Relaxed structures: Fm-3m Fe3Al(111) on R-3c Al2O3(0001)

4 cells of Fe3Al(111) on 3 of Al2O3(0001), with [01-1] along [10-10]; the film is strained by +1.1% and +1.1% in the plane and −1.2% along its normal. The learned potential PET-MAD placed the film on the substrate, for up to three pairs of terminations. DFT then relaxed up to 6 Å on each side of the interface, with the rest of the substrate held and the rest of the film rigid, and the same atoms of each slab alone.

The interface (64 Al, 48 Fe and 72 O atoms), relaxed in r2SCAN+rVV10:
184
Lattice="0 8.2256 0 -7.1236 -4.1128 0 0 0 43.2" pbc="T T F"
Al -2.374 -1.37 6.75
Al -4.748 2.742 6.75
Al 0.001 2.742 6.75
O -6.32 -2.845 6.943
O -4.053 -1.332 6.942
O -6.249 0.062 6.942
O -1.5 0.062 6.942
O -3.945 1.268 6.943
O -6.427 2.781 6.942
O -1.678 2.781 6.942
O -3.874 4.175 6.942
O -1.571 5.381 6.943
Al -2.374 1.37 7.825
Al -4.749 5.483 7.825
Al 0 5.483 7.825
Al -4.749 0 8.089
Al 0 0 8.089
Al -2.374 4.112 8.089
O -5.489 -1.463 9.089
O -3.112 0.089 9.089
O -5.646 1.371 9.09
O -0.896 1.371 9.09
O -3.115 2.649 9.089
O -5.486 4.202 9.089
O -0.737 4.202 9.089
O -3.271 5.484 9.09
O -0.74 6.762 9.089
Al -4.749 2.741 9.964
Al 0 2.741 9.964
Al -2.374 6.854 9.964
Al -4.749 -2.742 10.421
Al -2.375 1.371 10.421
Al 0 5.484 10.421
O -6.396 -2.631 11.266
O -3.829 -1.371 11.266
O -6.396 -0.111 11.266
O -1.647 -0.111 11.266
O -4.022 1.482 11.266
O -6.203 2.742 11.266
O -1.454 2.742 11.266
O -4.022 4.001 11.266
O -1.647 5.595 11.266
Al -4.749 0 12.104
Al 0 0 12.104
Al -2.374 4.113 12.104
Al -2.374 -1.371 12.587
Al -4.749 2.742 12.587
Al 0 2.742 12.587
O -5.476 -1.259 13.425
O -3.295 0 13.425
O -5.476 1.26 13.425
O -0.727 1.259 13.425
O -3.102 2.853 13.425
O -5.669 4.113 13.425
O -0.92 4.113 13.425
O -3.102 5.372 13.425
O -0.727 6.966 13.425
Al -4.749 -2.742 14.263
Al -2.374 1.371 14.263
Al 0 5.484 14.263
Al -4.749 0 14.746
Al 0 0 14.746
Al -2.374 4.113 14.746
O -6.203 -2.742 15.584
O -4.022 -1.482 15.584
O -6.396 0.111 15.584
O -1.647 0.111 15.584
O -3.829 1.371 15.584
O -6.396 2.63 15.584
O -1.647 2.631 15.584
O -4.022 4.224 15.584
O -1.454 5.484 15.584
Al -2.374 -1.371 16.422
Al -4.749 2.742 16.422
Al 0 2.742 16.422
Al -4.749 -2.742 16.904
Al -2.374 1.371 16.904
Al 0 5.484 16.904
O -5.669 -1.371 17.743
O -3.102 -0.111 17.743
O -5.476 1.482 17.743
O -0.727 1.482 17.743
O -3.295 2.742 17.743
O -5.476 4.001 17.743
O -0.727 4.001 17.743
O -3.102 5.595 17.743
O -0.92 6.855 17.743
Al -4.768 0.026 18.605
Al -7.092 4.116 18.605
Al -2.389 4.083 18.604
Al -2.374 -1.371 18.902
Al -4.75 2.741 19.105
Al 0 2.742 19.107
O -6.385 -2.885 19.897
O -6.183 0.027 19.899
O -4.009 1.272 19.943
O -6.393 2.835 19.945
O -1.678 2.86 19.898
O -3.849 4.118 19.94
O -3.907 -1.304 19.97
O -1.553 -0.076 19.97
O -1.665 5.495 19.97
Al -7.085 1.37 20.98
Al -2.393 1.407 20.977
Al -4.772 5.45 20.976
Al -4.761 0.016 21.241
Al -7.109 4.115 21.24
Al -2.383 4.096 21.237
Al -2.381 -1.375 21.353
O -5.51 -1.426 21.968
O -0.856 1.374 21.964
O -0.76 4.167 21.966
O -3.147 0.045 22.056
O -3.22 5.473 22.052
O -0.769 6.818 22.061
O -5.594 1.331 22.176
O -3.098 2.717 22.175
O -5.554 4.183 22.175
Al -0.001 2.742 22.68
Al -4.744 2.747 22.934
Fe -5.892 -3.343 24.143
Fe -2.304 -1.317 24.095
Fe -5.984 0.679 24.146
Fe -2.318 2.719 24.145
Fe -3.554 0.669 25.04
Fe -3.508 4.845 25.026
Fe -7.106 -1.354 25.136
Fe -7.116 2.774 25.052
Fe -4.715 2.771 25.456
Fe -4.727 -1.358 25.604
Fe -1.18 0.699 25.593
Fe -1.165 4.826 25.598
Al -5.912 -3.413 26.602
Al -2.356 -1.349 26.576
Al -5.907 0.72 26.6
Al -2.358 2.766 26.604
Fe -3.542 0.7 27.428
Fe -7.11 2.764 27.432
Fe -3.539 4.821 27.428
Fe -7.102 -1.35 27.492
Fe -4.73 -1.366 28.234
Fe -1.18 0.689 28.234
Fe -4.736 2.749 28.209
Fe -1.179 4.81 28.234
Fe -5.932 0.678 29.061
Fe -2.374 2.733 29.063
Fe -5.933 4.787 29.062
Fe -2.37 6.848 29.054
Al -3.565 0.666 29.891
Al -0.004 2.723 29.891
Al -3.565 4.779 29.891
Al -0.004 6.835 29.891
Fe -4.753 -1.39 30.712
Fe -1.191 0.666 30.712
Fe -4.753 2.722 30.712
Fe -1.191 4.779 30.712
Fe -5.94 0.666 31.533
Fe -2.378 2.723 31.533
Fe -5.94 4.779 31.533
Fe -2.378 6.835 31.533
Fe -3.565 0.666 32.353
Fe -0.004 2.723 32.353
Fe -3.565 4.779 32.353
Fe -0.004 6.835 32.353
Al -4.753 -1.39 33.174
Al -1.191 0.666 33.174
Al -4.753 2.722 33.174
Al -1.191 4.779 33.174
Fe -5.94 0.666 33.995
Fe -2.378 2.723 33.995
Fe -5.94 4.779 33.995
Fe -2.378 6.835 33.995
Fe -3.565 0.666 34.816
Fe -0.004 2.723 34.816
Fe -3.565 4.779 34.816
Fe -0.004 6.835 34.816
Fe -4.753 -1.39 35.637
Fe -1.191 0.666 35.637
Fe -4.753 2.722 35.637
Fe -1.191 4.779 35.637
Al -5.94 0.666 36.457
Al -2.378 2.723 36.457
Al -5.94 4.779 36.457
Al -2.378 6.835 36.457

The strained slab of Fm-3m Fe3Al(111) alone (16 Al and 48 Fe atoms), relaxed in r2SCAN+rVV10:
64
Lattice="0 8.2256 0 -7.1236 -4.1128 0 0 0 25.6" pbc="T T F"
Fe -5.93 -3.406 6.653
Fe -2.368 -1.349 6.653
Fe -5.93 0.707 6.653
Fe -2.368 2.763 6.653
Fe -7.119 -1.352 7.558
Fe -3.557 0.704 7.558
Fe -7.119 2.76 7.558
Fe -3.557 4.817 7.558
Fe -4.74 -1.347 8.038
Fe -1.179 0.71 8.038
Fe -4.74 2.766 8.038
Fe -1.179 4.823 8.038
Al -5.925 -3.398 9.118
Al -2.363 -1.341 9.118
Al -5.925 0.715 9.118
Al -2.363 2.771 9.118
Fe -7.114 -1.345 9.934
Fe -3.552 0.712 9.934
Fe -7.114 2.768 9.934
Fe -3.552 4.825 9.934
Fe -4.745 -1.354 10.732
Fe -1.183 0.703 10.732
Fe -4.745 2.759 10.732
Fe -1.183 4.815 10.732
Fe -5.936 -3.418 11.566
Fe -2.375 -1.362 11.566
Fe -5.936 0.695 11.566
Fe -2.375 2.751 11.566
Al -3.566 0.689 12.39
Al -0.004 2.745 12.39
Al -3.566 4.801 12.39
Al -0.004 6.858 12.39
Fe -4.753 -1.368 13.21
Fe -1.191 0.689 13.21
Fe -4.753 2.745 13.21
Fe -1.191 4.801 13.21
Fe -5.94 -3.424 14.031
Fe -2.378 -1.368 14.031
Fe -5.94 0.689 14.031
Fe -2.378 2.745 14.031
Fe -3.566 0.689 14.852
Fe -0.004 2.745 14.852
Fe -3.566 4.801 14.852
Fe -0.004 6.858 14.852
Al -4.753 -1.368 15.673
Al -1.191 0.689 15.673
Al -4.753 2.745 15.673
Al -1.191 4.801 15.673
Fe -5.94 -3.424 16.494
Fe -2.378 -1.368 16.494
Fe -5.94 0.689 16.494
Fe -2.378 2.745 16.494
Fe -3.566 0.689 17.314
Fe -0.004 2.745 17.314
Fe -3.566 4.801 17.314
Fe -0.004 6.858 17.314
Fe -4.753 -1.368 18.135
Fe -1.191 0.689 18.135
Fe -4.753 2.745 18.135
Fe -1.191 4.801 18.135
Al -5.94 -3.424 18.956
Al -2.378 -1.368 18.956
Al -5.94 0.689 18.956
Al -2.378 2.745 18.956

The interface (64 Al, 48 Fe and 72 O atoms), relaxed in r2SCAN+rVV10:
184
Lattice="0 8.2256 0 -7.1236 -4.1128 0 0 0 43.2" pbc="T T F"
Al -2.374 -1.37 6.762
Al -4.748 2.742 6.762
Al 0.001 2.742 6.762
O -6.32 -2.845 6.955
O -4.053 -1.332 6.954
O -6.249 0.062 6.955
O -1.5 0.062 6.955
O -3.945 1.268 6.955
O -6.427 2.781 6.954
O -1.678 2.781 6.954
O -3.874 4.175 6.955
O -1.571 5.381 6.955
Al -2.374 1.37 7.838
Al -4.749 5.483 7.838
Al 0 5.483 7.838
Al -4.749 0 8.101
Al 0 0 8.101
Al -2.374 4.112 8.101
O -5.489 -1.463 9.101
O -3.112 0.089 9.102
O -5.646 1.371 9.103
O -0.896 1.371 9.103
O -3.115 2.649 9.101
O -5.486 4.202 9.102
O -0.737 4.202 9.102
O -3.271 5.484 9.103
O -0.74 6.762 9.101
Al -4.749 2.741 9.976
Al 0 2.741 9.976
Al -2.374 6.854 9.976
Al -4.749 -2.742 10.433
Al -2.375 1.371 10.433
Al 0 5.484 10.433
O -6.396 -2.631 11.279
O -3.829 -1.371 11.279
O -6.396 -0.111 11.279
O -1.647 -0.111 11.279
O -4.022 1.482 11.279
O -6.203 2.742 11.279
O -1.454 2.742 11.279
O -4.022 4.001 11.279
O -1.647 5.595 11.279
Al -4.749 0 12.117
Al 0 0 12.117
Al -2.374 4.113 12.117
Al -2.374 -1.371 12.6
Al -4.749 2.742 12.6
Al 0 2.742 12.6
O -5.476 -1.259 13.437
O -3.295 0 13.437
O -5.476 1.26 13.437
O -0.727 1.259 13.437
O -3.102 2.853 13.437
O -5.669 4.113 13.437
O -0.92 4.113 13.437
O -3.102 5.372 13.437
O -0.727 6.966 13.437
Al -4.749 -2.742 14.276
Al -2.374 1.371 14.276
Al 0 5.484 14.276
Al -4.749 0 14.758
Al 0 0 14.758
Al -2.374 4.113 14.758
O -6.203 -2.742 15.596
O -4.022 -1.482 15.596
O -6.396 0.111 15.596
O -1.647 0.111 15.596
O -3.829 1.371 15.596
O -6.396 2.63 15.596
O -1.647 2.631 15.596
O -4.022 4.224 15.596
O -1.454 5.484 15.596
Al -2.374 -1.371 16.434
Al -4.749 2.742 16.434
Al 0 2.742 16.434
Al -4.749 -2.742 16.917
Al -2.374 1.371 16.917
Al 0 5.484 16.917
O -5.669 -1.371 17.755
O -3.102 -0.111 17.755
O -5.476 1.482 17.755
O -0.727 1.482 17.755
O -3.295 2.742 17.755
O -5.476 4.001 17.755
O -0.727 4.001 17.755
O -3.102 5.595 17.755
O -0.92 6.855 17.755
Al -4.768 0.029 18.615
Al -7.089 4.116 18.617
Al -2.389 4.082 18.616
Al -2.374 -1.37 18.922
Al -4.749 2.742 19.12
Al 0.001 2.743 19.119
O -6.386 -2.88 19.911
O -6.181 0.024 19.908
O -4.004 1.267 19.95
O -1.676 2.861 19.91
O -3.9 -1.302 19.996
O -1.555 -0.08 19.997
O -6.396 2.837 19.952
O -3.844 4.124 19.95
O -1.667 5.503 19.997
Al -7.081 1.371 20.991
Al -2.392 1.409 20.992
Al -4.77 5.452 20.99
Al -2.378 4.096 21.25
Al -4.762 0.016 21.253
Al -7.105 4.121 21.253
Al -2.375 -1.37 21.395
O -5.507 -1.426 21.986
O -0.855 1.375 21.987
O -0.757 4.172 21.985
O -3.152 0.052 22.093
O -3.214 5.468 22.092
O -0.754 6.824 22.093
O -5.593 1.341 22.162
O -3.109 2.715 22.162
O -5.541 4.179 22.16
Al -7.121 -1.365 22.703
Al -4.747 2.746 22.932
Fe -5.898 -3.356 24.138
Fe -2.357 -1.345 24.1
Fe -5.984 0.696 24.143
Fe -2.332 2.716 24.142
Fe -3.573 0.707 24.871
Fe -7.097 2.781 24.874
Fe -3.538 4.802 24.856
Fe -7.111 -1.351 25.131
Al -4.719 -1.359 25.621
Al -1.192 0.688 25.643
Al -4.734 2.763 25.646
Al -1.181 4.835 25.621
Fe -2.371 -1.367 26.437
Fe -5.935 -3.407 26.478
Fe -5.938 0.681 26.486
Fe -2.357 2.752 26.482
Fe -3.564 0.672 27.345
Fe -3.562 4.793 27.335
Fe -0.009 6.849 27.346
Fe -0.013 2.718 27.457
Fe -4.769 -1.396 28.162
Fe -1.206 0.653 28.176
Fe -4.763 2.715 28.157
Fe -1.198 4.769 28.163
Al -2.4 6.81 28.94
Al -5.954 0.653 28.98
Al -2.403 2.703 28.972
Al -5.955 4.753 28.97
Fe -3.596 0.624 29.831
Fe -0.035 2.68 29.831
Fe -3.596 4.737 29.831
Fe -0.035 6.793 29.831
Fe -4.784 -1.432 30.652
Fe -1.222 0.624 30.652
Fe -4.784 2.68 30.652
Fe -1.222 4.737 30.652
Fe -5.971 0.624 31.473
Fe -2.409 2.68 31.473
Fe -5.971 4.737 31.473
Fe -2.409 6.793 31.473
Al -3.596 0.624 32.294
Al -0.035 2.68 32.294
Al -3.596 4.737 32.294
Al -0.035 6.793 32.294
Fe -4.784 -1.432 33.115
Fe -1.222 0.624 33.115
Fe -4.784 2.68 33.115
Fe -1.222 4.737 33.115
Fe -5.971 0.624 33.935
Fe -2.409 2.68 33.935
Fe -5.971 4.737 33.935
Fe -2.409 6.793 33.935
Fe -3.596 0.624 34.756
Fe -0.035 2.68 34.756
Fe -3.596 4.737 34.756
Fe -0.035 6.793 34.756
Al -4.784 -1.432 35.577
Al -1.222 0.624 35.577
Al -4.784 2.68 35.577
Al -1.222 4.737 35.577
Fe -5.971 0.624 36.398
Fe -2.409 2.68 36.398
Fe -5.971 4.737 36.398
Fe -2.409 6.793 36.398

The strained slab of Fm-3m Fe3Al(111) alone (16 Al and 48 Fe atoms), relaxed in r2SCAN+rVV10:
64
Lattice="0 8.2256 0 -7.1236 -4.1128 0 0 0 25.6" pbc="T T F"
Fe -5.891 -3.353 6.772
Fe -2.33 -1.297 6.772
Fe -5.891 0.76 6.772
Fe -2.33 2.816 6.772
Fe -7.072 -1.287 7.528
Fe -3.51 0.77 7.528
Fe -7.072 2.826 7.528
Fe -3.51 4.882 7.528
Al -4.699 -1.29 8.114
Al -1.137 0.766 8.114
Al -4.699 2.823 8.114
Al -1.137 4.879 8.114
Fe -5.893 -3.357 9.083
Fe -2.331 -1.3 9.083
Fe -5.893 0.756 9.083
Fe -2.331 2.812 9.083
Fe -7.091 -1.318 9.935
Fe -3.529 0.738 9.935
Fe -7.091 2.795 9.935
Fe -3.529 4.851 9.935
Fe -4.725 -1.333 10.696
Fe -1.163 0.723 10.696
Fe -4.725 2.78 10.696
Fe -1.163 4.836 10.696
Al -5.92 -3.402 11.553
Al -2.358 -1.346 11.553
Al -5.92 0.71 11.553
Al -2.358 2.767 11.553
Fe -7.119 -1.366 12.39
Fe -3.557 0.69 12.39
Fe -7.119 2.746 12.39
Fe -3.557 4.803 12.39
Fe -4.745 -1.366 13.21
Fe -1.183 0.69 13.21
Fe -4.745 2.746 13.21
Fe -1.183 4.803 13.21
Fe -5.932 -3.423 14.031
Fe -2.37 -1.366 14.031
Fe -5.932 0.69 14.031
Fe -2.37 2.746 14.031
Al -7.119 -1.366 14.852
Al -3.557 0.69 14.852
Al -7.119 2.746 14.852
Al -3.557 4.803 14.852
Fe -4.745 -1.366 15.673
Fe -1.183 0.69 15.673
Fe -4.745 2.746 15.673
Fe -1.183 4.803 15.673
Fe -5.932 -3.423 16.494
Fe -2.37 -1.366 16.494
Fe -5.932 0.69 16.494
Fe -2.37 2.746 16.494
Fe -7.119 -1.366 17.314
Fe -3.557 0.69 17.314
Fe -7.119 2.746 17.314
Fe -3.557 4.803 17.314
Al -4.745 -1.366 18.135
Al -1.183 0.69 18.135
Al -4.745 2.746 18.135
Al -1.183 4.803 18.135
Fe -5.932 -3.423 18.956
Fe -2.37 -1.366 18.956
Fe -5.932 0.69 18.956
Fe -2.37 2.746 18.956

The interface (64 Al, 48 Fe and 72 O atoms), relaxed in r2SCAN+rVV10:
184
Lattice="0 8.2256 0 -7.1236 -4.1128 0 0 0 43.2" pbc="T T F"
Al -2.374 -1.37 6.718
Al -4.748 2.742 6.718
Al 0.001 2.742 6.718
O -6.32 -2.845 6.911
O -4.053 -1.332 6.91
O -6.249 0.062 6.911
O -1.5 0.062 6.911
O -3.945 1.268 6.911
O -6.427 2.781 6.91
O -1.678 2.781 6.91
O -3.874 4.175 6.911
O -1.571 5.381 6.911
Al -2.374 1.37 7.793
Al -4.749 5.483 7.793
Al 0 5.483 7.793
Al -4.749 0 8.057
Al 0 0 8.057
Al -2.374 4.112 8.057
O -5.489 -1.463 9.057
O -3.112 0.089 9.058
O -5.646 1.371 9.059
O -0.896 1.371 9.059
O -3.115 2.649 9.057
O -5.486 4.202 9.058
O -0.737 4.202 9.058
O -3.271 5.484 9.059
O -0.74 6.762 9.057
Al -4.749 2.741 9.932
Al 0 2.741 9.932
Al -2.374 6.854 9.932
Al -4.749 -2.742 10.389
Al -2.375 1.371 10.389
Al 0 5.484 10.389
O -6.396 -2.631 11.235
O -3.829 -1.371 11.235
O -6.396 -0.111 11.235
O -1.647 -0.111 11.235
O -4.022 1.482 11.235
O -6.203 2.742 11.235
O -1.454 2.742 11.235
O -4.022 4.001 11.235
O -1.647 5.595 11.235
Al -4.749 0 12.073
Al 0 0 12.073
Al -2.374 4.113 12.073
Al -2.374 -1.371 12.556
Al -4.749 2.742 12.556
Al 0 2.742 12.556
O -5.476 -1.259 13.393
O -3.295 0 13.393
O -5.476 1.26 13.393
O -0.727 1.259 13.393
O -3.102 2.853 13.393
O -5.669 4.113 13.393
O -0.92 4.113 13.393
O -3.102 5.372 13.393
O -0.727 6.966 13.393
Al -4.749 -2.742 14.232
Al -2.374 1.371 14.232
Al 0 5.484 14.232
Al -4.749 0 14.714
Al 0 0 14.714
Al -2.374 4.113 14.714
O -6.203 -2.742 15.552
O -4.022 -1.482 15.552
O -6.396 0.111 15.552
O -1.647 0.111 15.552
O -3.829 1.371 15.552
O -6.396 2.63 15.552
O -1.647 2.631 15.552
O -4.022 4.224 15.552
O -1.454 5.484 15.552
Al -2.374 -1.371 16.39
Al -4.749 2.742 16.39
Al 0 2.742 16.39
Al -4.749 -2.742 16.873
Al -2.374 1.371 16.873
Al 0 5.484 16.873
O -5.669 -1.371 17.711
O -3.102 -0.111 17.711
O -5.476 1.482 17.711
O -0.727 1.482 17.711
O -3.295 2.742 17.711
O -5.476 4.001 17.711
O -0.727 4.001 17.711
O -3.102 5.595 17.711
O -0.92 6.855 17.711
Al -4.765 -0.032 18.565
Al -0.012 0.026 18.569
Al -2.35 4.121 18.568
Al -4.741 2.741 18.887
Al -0.007 2.742 19.072
Al -2.372 6.855 19.075
O -4.055 -1.25 19.847
O -1.434 0.042 19.845
O -1.632 5.327 19.849
O -6.393 -2.83 19.907
O -6.228 -0.004 19.903
O -6.263 2.812 19.94
O -4.038 1.392 19.953
O -1.655 2.832 19.953
O -3.916 4.027 19.954
Al -4.763 -2.696 20.938
Al -2.345 1.351 20.919
Al -0.03 5.434 20.934
Al -4.749 -0.023 21.195
Al -0.028 0.047 21.199
Al -2.363 4.129 21.207
Al -4.852 2.75 21.384
O -3.121 0.059 21.897
O -3.22 5.502 21.9
O -0.749 6.804 21.857
O -5.624 1.317 22.019
O -5.556 4.214 22.022
O -5.429 -1.397 22.145
O -3.218 2.726 22.104
O -0.872 1.332 22.187
O -0.827 4.19 22.193
Al -2.323 6.861 22.639
Al -7.061 -1.362 22.96
Al -3.569 2.703 23.988
Al -4.503 -1.467 24.169
Al -1.204 0.701 24.167
Al -1.098 4.853 24.191
Fe -5.637 0.911 24.733
Fe -5.691 4.512 24.734
Fe -2.191 6.864 24.979
Fe -1.727 2.762 25.34
Fe -6.618 -1.377 25.396
Fe -3.388 0.663 25.717
Fe -3.375 4.808 25.689
Fe -7.072 2.726 25.808
Fe -4.669 2.739 26.239
Fe -4.528 -1.385 26.604
Fe -1.048 0.77 26.618
Fe -1.055 4.695 26.642
Al -5.791 0.686 27.311
Al -5.794 4.777 27.315
Al -2.198 6.853 27.415
Al -2.486 2.722 27.523
Fe 0.001 2.723 27.998
Fe -3.496 0.606 28.205
Fe -7.003 2.723 28.21
Fe -3.487 4.845 28.196
Fe -4.719 -1.414 29.031
Fe -4.696 2.704 29.001
Fe -1.149 0.64 29.061
Fe -1.15 4.756 29.066
Fe -5.918 0.616 29.869
Fe -2.356 2.673 29.869
Fe -5.918 4.729 29.869
Fe -2.356 6.785 29.869
Al -7.105 -1.44 30.69
Al -3.544 0.616 30.69
Al -7.105 2.673 30.69
Al -3.544 4.729 30.69
Fe -4.731 -1.44 31.51
Fe -1.169 0.616 31.51
Fe -4.731 2.673 31.51
Fe -1.169 4.729 31.51
Fe -5.918 0.616 32.331
Fe -2.356 2.673 32.331
Fe -5.918 4.729 32.331
Fe -2.356 6.785 32.331
Fe -7.105 -1.44 33.152
Fe -3.544 0.616 33.152
Fe -7.105 2.673 33.152
Fe -3.544 4.729 33.152
Al -4.731 -1.44 33.973
Al -1.169 0.616 33.973
Al -4.731 2.673 33.973
Al -1.169 4.729 33.973
Fe -5.918 0.616 34.794
Fe -2.356 2.673 34.794
Fe -5.918 4.729 34.794
Fe -2.356 6.785 34.794
Fe -7.105 -1.44 35.614
Fe -3.544 0.616 35.614
Fe -7.105 2.673 35.614
Fe -3.544 4.729 35.614
Fe -4.731 -1.44 36.435
Fe -1.169 0.616 36.435
Fe -4.731 2.673 36.435
Fe -1.169 4.729 36.435

The strained slab of Fm-3m Fe3Al(111) alone (16 Al and 48 Fe atoms), relaxed in r2SCAN+rVV10:
64
Lattice="0 8.2256 0 -7.1236 -4.1128 0 0 0 25.6" pbc="T T F"
Al -4.736 -1.361 6.663
Al -1.174 0.695 6.663
Al -4.736 2.752 6.663
Al -1.174 4.808 6.663
Fe -5.921 -3.414 7.432
Fe -2.359 -1.357 7.432
Fe -5.921 0.699 7.432
Fe -2.359 2.756 7.432
Fe -7.112 -1.364 8.24
Fe -3.55 0.692 8.24
Fe -7.112 2.749 8.24
Fe -3.55 4.805 8.24
Fe -4.734 -1.359 9.101
Fe -1.172 0.698 9.101
Fe -4.734 2.754 9.101
Fe -1.172 4.811 9.101
Al -5.919 -3.412 9.929
Al -2.357 -1.355 9.929
Al -5.919 0.701 9.929
Al -2.357 2.758 9.929
Fe -7.104 -1.351 10.714
Fe -3.542 0.705 10.714
Fe -7.104 2.761 10.714
Fe -3.542 4.818 10.714
Fe -4.733 -1.357 11.556
Fe -1.171 0.699 11.556
Fe -4.733 2.756 11.556
Fe -1.171 4.812 11.556
Fe -5.929 0.684 12.39
Fe -2.367 2.741 12.39
Fe -5.929 4.797 12.39
Fe -2.367 6.854 12.39
Al -7.116 -1.372 13.21
Al -3.554 0.684 13.21
Al -7.116 2.741 13.21
Al -3.554 4.797 13.21
Fe -4.742 -1.372 14.031
Fe -1.18 0.684 14.031
Fe -4.742 2.741 14.031
Fe -1.18 4.797 14.031
Fe -5.929 0.684 14.852
Fe -2.367 2.741 14.852
Fe -5.929 4.797 14.852
Fe -2.367 6.854 14.852
Fe -7.116 -1.372 15.673
Fe -3.554 0.684 15.673
Fe -7.116 2.741 15.673
Fe -3.554 4.797 15.673
Al -4.742 -1.372 16.494
Al -1.18 0.684 16.494
Al -4.742 2.741 16.494
Al -1.18 4.797 16.494
Fe -5.929 0.684 17.314
Fe -2.367 2.741 17.314
Fe -5.929 4.797 17.314
Fe -2.367 6.854 17.314
Fe -7.116 -1.372 18.135
Fe -3.554 0.684 18.135
Fe -7.116 2.741 18.135
Fe -3.554 4.797 18.135
Fe -4.742 -1.372 18.956
Fe -1.18 0.684 18.956
Fe -4.742 2.741 18.956
Fe -1.18 4.797 18.956
